Relaxed structures from a DFT study of HCOOH adsorbed on fluorinated monoclinic HfO2(-111), with 18.3 F per nm²

They can include metastable forms and reference structures, such as a clean host or a free molecule. Learned potentials proposed many of the starting structures, and made any amorphous part.

A slab (CF48H2Hf36O50), relaxed in r2SCAN+rVV10 with the first 48 atoms held:
137
Lattice="11.8704 0 0 -4.9449 11.0328 0 0 0 28" pbc="T T F"
F 9.338 1.95 5.002
F 3.736 5.632 5
F -1.868 9.308 5
F 6.496 1.331 5.55
F 0.893 5.012 5.549
F 7.156 8.689 5.55
F 2.478 2.905 5.79
F 8.741 6.584 5.793
F 3.136 10.257 5.793
F -0.059 2.375 5.91
F 6.208 6.051 5.912
F 0.603 9.726 5.913
F 7.902 3.656 6.112
F 2.297 7.333 6.113
F -3.308 11.009 6.113
F 10.588 0.273 6.436
F 4.982 3.952 6.436
F -0.624 7.63 6.437
O 4.238 0.622 6.831
Hf 9.644 2.478 6.787
O -1.368 4.301 6.831
Hf 4.039 6.155 6.787
O 4.898 7.978 6.832
Hf -1.566 9.832 6.787
Hf 6.326 0.195 7.047
Hf 0.721 3.875 7.045
Hf 6.986 7.552 7.046
Hf 3.796 2.488 7.232
Hf -1.809 6.166 7.234
Hf 4.457 9.844 7.234
F 8.348 0.873 7.5
F 2.743 4.551 7.499
F -2.862 8.229 7.502
Hf 0.484 0.349 7.714
Hf 6.749 4.027 7.713
Hf 1.143 7.705 7.713
F 1.806 2.053 7.871
O 5.873 2.157 7.941
F 8.072 5.729 7.873
O 0.267 5.835 7.941
F 2.467 9.407 7.875
O 6.533 9.512 7.942
O -0.677 2.062 8.205
O 5.588 5.74 8.205
O -0.017 9.419 8.206
O 8.494 3.226 8.455
O 2.889 6.904 8.455
O -2.716 10.583 8.455
O 3.813 2.907 9.173
O -1.792 6.595 9.165
O 4.472 10.269 9.188
O 6.616 0.211 9.514
O 1 3.878 9.478
O 7.255 7.564 9.485
O 0.208 0.252 9.822
O 6.483 3.924 9.816
O 0.871 7.609 9.815
Hf 5.493 1.981 10.113
Hf -0.096 5.646 10.085
Hf 6.152 9.338 10.128
O -1.403 4.101 10.246
O 4.206 0.424 10.268
Hf -0.286 2.317 10.292
Hf 5.97 5.991 10.277
O 4.869 7.772 10.284
Hf 0.377 9.681 10.303
O 9.632 1.687 10.541
Hf 8.538 3.476 10.497
O 4.022 5.362 10.503
Hf 2.918 7.137 10.502
O -1.566 9.042 10.544
Hf -2.678 10.823 10.514
Hf 2.76 3.803 10.728
Hf -2.859 7.488 10.703
Hf 8.378 0.111 10.757
O 1.772 1.847 10.978
O 8.015 5.534 10.981
O 2.429 9.196 10.992
O 1.632 5.572 11.332
O -3.955 9.259 11.335
O 7.251 1.907 11.374
O -1.179 6.524 11.626
O 4.461 2.891 11.657
O 5.08 10.187 11.709
O -0.237 2.632 12.325
O 5.972 6.184 12.343
O 0.438 9.996 12.35
O 2.614 0.031 12.627
O 8.872 3.737 12.599
O 3.268 7.329 12.586
O -3.231 7.288 12.831
F 0.151 0.086 12.921
O 2.362 3.63 12.862
F 0.8 7.434 12.914
O 3.036 10.95 12.927
Hf 1.474 1.774 13.059
Hf 7.739 5.45 13.073
Hf 2.144 9.102 13.068
F 6.427 3.698 13.195
F -0.119 4.921 13.318
F 6.23 8.529 13.328
F 5.471 1.333 13.425
Hf 7.634 1.909 13.6
Hf -1.177 6.957 13.566
O 9.676 1.511 13.745
Hf 4.378 3.297 13.672
Hf 1.913 5.619 13.725
Hf -3.606 9.264 13.726
Hf 5.171 10.637 13.727
O -1.51 8.847 13.856
Hf -1.398 3.34 14.039
O 3.974 5.205 13.956
Hf 4.853 6.982 13.979
Hf -0.72 10.7 14.071
F 3.969 9.024 14.227
F 3.169 1.79 14.384
F -2.368 5.482 14.372
F 0.303 2.093 14.674
F 6.614 5.907 14.69
F 1.052 9.527 14.701
F 8.414 3.312 14.914
F 2.664 7.113 14.903
F 0.153 6.573 15.009
F 6.716 10.128 14.976
F -2.743 10.648 14.97
F 7.168 1.053 15.223
F 1.752 4.462 15.223
F 8.239 8.053 15.209
F 5.272 3.139 15.354
F -1.051 3.822 15.831
F 5.138 7.547 15.833
O 4.494 10.91 15.802
F 4.555 0.142 15.866
H 4.442 8.66 16.697
C 3.977 10.521 16.851
O 3.964 9.311 17.288
H 8.419 0.197 17.511

A slab (CF48H2Hf36O50), relaxed in r2SCAN+rVV10 with the first 48 atoms held:
137
Lattice="11.8704 0 0 -4.9449 11.0328 0 0 0 28" pbc="T T F"
F 9.338 1.95 5.002
F 3.736 5.632 5
F -1.868 9.308 5
F 6.496 1.331 5.55
F 0.893 5.012 5.549
F 7.156 8.689 5.55
F 2.478 2.905 5.79
F 8.741 6.584 5.793
F 3.136 10.257 5.793
F -0.059 2.375 5.91
F 6.208 6.051 5.912
F 0.603 9.726 5.913
F 7.902 3.656 6.112
F 2.297 7.333 6.113
F -3.308 11.009 6.113
F 10.588 0.273 6.436
F 4.982 3.952 6.436
F -0.624 7.63 6.437
O 4.238 0.622 6.831
Hf 9.644 2.478 6.787
O -1.368 4.301 6.831
Hf 4.039 6.155 6.787
O 4.898 7.978 6.832
Hf -1.566 9.832 6.787
Hf 6.326 0.195 7.047
Hf 0.721 3.875 7.045
Hf 6.986 7.552 7.046
Hf 3.796 2.488 7.232
Hf -1.809 6.166 7.234
Hf 4.457 9.844 7.234
F 8.348 0.873 7.5
F 2.743 4.551 7.499
F -2.862 8.229 7.502
Hf 0.484 0.349 7.714
Hf 6.749 4.027 7.713
Hf 1.143 7.705 7.713
F 1.806 2.053 7.871
O 5.873 2.157 7.941
F 8.072 5.729 7.873
O 0.267 5.835 7.941
F 2.467 9.407 7.875
O 6.533 9.512 7.942
O -0.677 2.062 8.205
O 5.588 5.74 8.205
O -0.017 9.419 8.206
O 8.494 3.226 8.455
O 2.889 6.904 8.455
O -2.716 10.583 8.455
O 3.811 2.912 9.188
O -1.793 6.583 9.175
O 4.474 10.275 9.165
O 6.595 0.208 9.486
O 1.012 3.89 9.516
O 7.263 7.554 9.478
O 0.212 0.255 9.817
O 6.473 3.93 9.821
O 0.878 7.601 9.816
Hf 5.493 1.982 10.127
Hf -0.116 5.661 10.116
Hf 6.168 9.325 10.085
O 4.862 7.778 10.248
O 4.21 0.417 10.288
Hf -0.282 2.326 10.305
O -1.4 4.101 10.268
Hf 5.979 5.994 10.293
Hf 0.366 9.668 10.282
O 9.646 1.687 10.546
Hf 8.531 3.468 10.514
O 4.024 5.363 10.542
Hf 2.934 7.154 10.491
O -1.584 9.038 10.499
Hf -2.686 10.813 10.505
Hf 8.353 0.133 10.703
Hf -2.845 7.482 10.729
Hf 2.773 3.784 10.755
O 1.773 1.842 10.996
O 8.035 5.526 10.978
O 2.419 9.208 10.978
O 7.257 1.906 11.332
O -3.977 9.247 11.33
O 1.645 5.586 11.378
O 5.083 10.198 11.625
O 4.423 2.836 11.708
O -1.142 6.573 11.659
O 6.024 6.309 12.328
O 0.373 9.849 12.343
O -0.218 2.644 12.351
O 8.881 3.712 12.625
O 3.251 7.387 12.603
O -2.35 10.99 12.58
O 3.032 10.966 12.834
F 0.126 0.086 12.91
O 2.376 3.601 12.935
F 6.421 3.766 12.921
O -3.242 7.309 12.861
Hf 1.488 1.732 13.071
Hf 7.74 5.455 13.057
Hf 2.132 9.125 13.069
F 0.818 7.374 13.222
F 5.584 1.172 13.327
F 6.146 8.603 13.32
F -0.129 5.019 13.425
Hf 2.048 5.599 13.569
Hf 5.081 10.638 13.567
Hf 7.606 1.911 13.733
Hf 4.514 3.278 13.723
Hf -1.233 6.987 13.683
Hf -3.691 9.311 13.715
O 9.706 1.5 13.849
O 4.08 5.186 13.777
O -1.642 8.892 13.97
Hf -0.743 10.666 14.01
Hf -1.377 3.353 14.059
Hf 4.873 7.023 14.052
F 3.324 1.657 14.183
F -2.435 5.466 14.381
F 3.899 9.146 14.362
F 0.411 2.202 14.704
F 6.577 5.783 14.678
F 1.028 9.586 14.691
F 2.816 6.986 14.917
F -2.992 10.835 14.877
F 6.057 2.778 14.979
F 8.476 3.296 14.974
F 6.389 10.262 15.018
F 7.598 0.701 15.215
F 1.512 4.804 15.243
F 8.007 8.16 15.219
F -0.38 6.83 15.383
F 4.445 0.167 15.825
O 3.734 3.48 15.756
F 5.215 7.496 15.846
F -1.026 3.83 15.86
H 1.639 3.852 16.624
C 3.304 3.031 16.82
O 2.12 3.273 17.269
H 3.91 2.394 17.468

A slab (CF48H2Hf36O50), relaxed in r2SCAN+rVV10 with the first 48 atoms held:
137
Lattice="11.8704 0 0 -4.9449 11.0328 0 0 0 28" pbc="T T F"
F 9.338 1.95 5.002
F 3.736 5.632 5
F -1.868 9.308 5
F 6.496 1.331 5.55
F 0.893 5.012 5.549
F 7.156 8.689 5.55
F 2.478 2.905 5.79
F 8.741 6.584 5.793
F 3.136 10.257 5.793
F -0.059 2.375 5.91
F 6.208 6.051 5.912
F 0.603 9.726 5.913
F 7.902 3.656 6.112
F 2.297 7.333 6.113
F -3.308 11.009 6.113
F 10.588 0.273 6.436
F 4.982 3.952 6.436
F -0.624 7.63 6.437
O 4.238 0.622 6.831
Hf 9.644 2.478 6.787
O -1.368 4.301 6.831
Hf 4.039 6.155 6.787
O 4.898 7.978 6.832
Hf -1.566 9.832 6.787
Hf 6.326 0.195 7.047
Hf 0.721 3.875 7.045
Hf 6.986 7.552 7.046
Hf 3.796 2.488 7.232
Hf -1.809 6.166 7.234
Hf 4.457 9.844 7.234
F 8.348 0.873 7.5
F 2.743 4.551 7.499
F -2.862 8.229 7.502
Hf 0.484 0.349 7.714
Hf 6.749 4.027 7.713
Hf 1.143 7.705 7.713
F 1.806 2.053 7.871
O 5.873 2.157 7.941
F 8.072 5.729 7.873
O 0.267 5.835 7.941
F 2.467 9.407 7.875
O 6.533 9.512 7.942
O -0.677 2.062 8.205
O 5.588 5.74 8.205
O -0.017 9.419 8.206
O 8.494 3.226 8.455
O 2.889 6.904 8.455
O -2.716 10.583 8.455
O 3.813 2.913 9.185
O -1.791 6.59 9.168
O 4.471 10.273 9.167
O 6.597 0.21 9.49
O 1.007 3.883 9.498
O 7.259 7.553 9.466
O 0.212 0.256 9.814
O 6.476 3.929 9.819
O 0.873 7.603 9.815
Hf 5.493 1.982 10.12
Hf -0.102 5.65 10.094
Hf 6.164 9.325 10.082
O 4.21 0.42 10.289
Hf -0.287 2.318 10.296
O -1.397 4.1 10.259
Hf 5.975 5.991 10.29
O 4.867 7.776 10.251
Hf 0.37 9.669 10.295
O 9.637 1.686 10.539
Hf 8.532 3.47 10.513
O 4.029 5.365 10.541
Hf 2.927 7.153 10.503
O -1.577 9.037 10.524
Hf -2.684 10.816 10.508
Hf 8.348 0.13 10.713
Hf 2.76 3.803 10.749
Hf -2.864 7.487 10.707
O 1.776 1.844 10.988
O 8.028 5.533 10.979
O 2.416 9.206 10.989
O 7.255 1.907 11.342
O -3.974 9.252 11.312
O 1.645 5.58 11.352
O -1.175 6.544 11.632
O 5.095 10.207 11.629
O 4.427 2.863 11.7
O -0.239 2.598 12.339
O 6.014 6.276 12.338
O 0.393 9.901 12.354
O 8.901 3.729 12.615
O 3.307 7.408 12.593
O -2.338 11.004 12.603
O -3.235 7.321 12.847
O 3.04 10.96 12.843
F 0.158 0.067 12.922
O 2.373 3.622 12.902
F 6.422 3.777 12.914
F 0.822 7.412 12.942
Hf 1.49 1.755 13.06
Hf 7.759 5.457 13.068
Hf 2.146 9.115 13.094
F 5.55 1.197 13.311
F -0.123 4.938 13.325
F 6.172 8.591 13.322
Hf -1.179 6.977 13.583
Hf 5.107 10.636 13.567
Hf 7.577 1.905 13.731
Hf 4.487 3.303 13.684
Hf 1.925 5.604 13.687
Hf -3.668 9.289 13.744
O 9.672 1.484 13.888
O 4.012 5.188 13.929
Hf 4.862 7.01 14.006
O -1.594 8.848 13.986
Hf -0.739 10.668 14.02
Hf -1.388 3.324 14.052
F 3.298 1.711 14.224
F -2.377 5.514 14.376
F 3.931 9.159 14.376
F 0.371 2.145 14.684
F 6.599 5.797 14.677
F 0.998 9.525 14.701
F 8.44 3.334 14.939
F 2.665 7.096 14.871
F -2.88 10.752 14.933
F 6.02 2.805 14.954
F 6.44 10.246 15.011
F 0.081 6.636 15.053
F 7.512 0.711 15.215
F 1.654 4.564 15.24
F 8.017 8.132 15.235
F 4.549 0.293 15.789
F -1.037 3.859 15.825
F 5.096 7.391 15.845
O 3.861 3.297 16.036
H 4.016 2.417 16.434
H 3.661 5.23 16.673
C 3.752 4.216 17.07
O 3.768 3.881 18.205
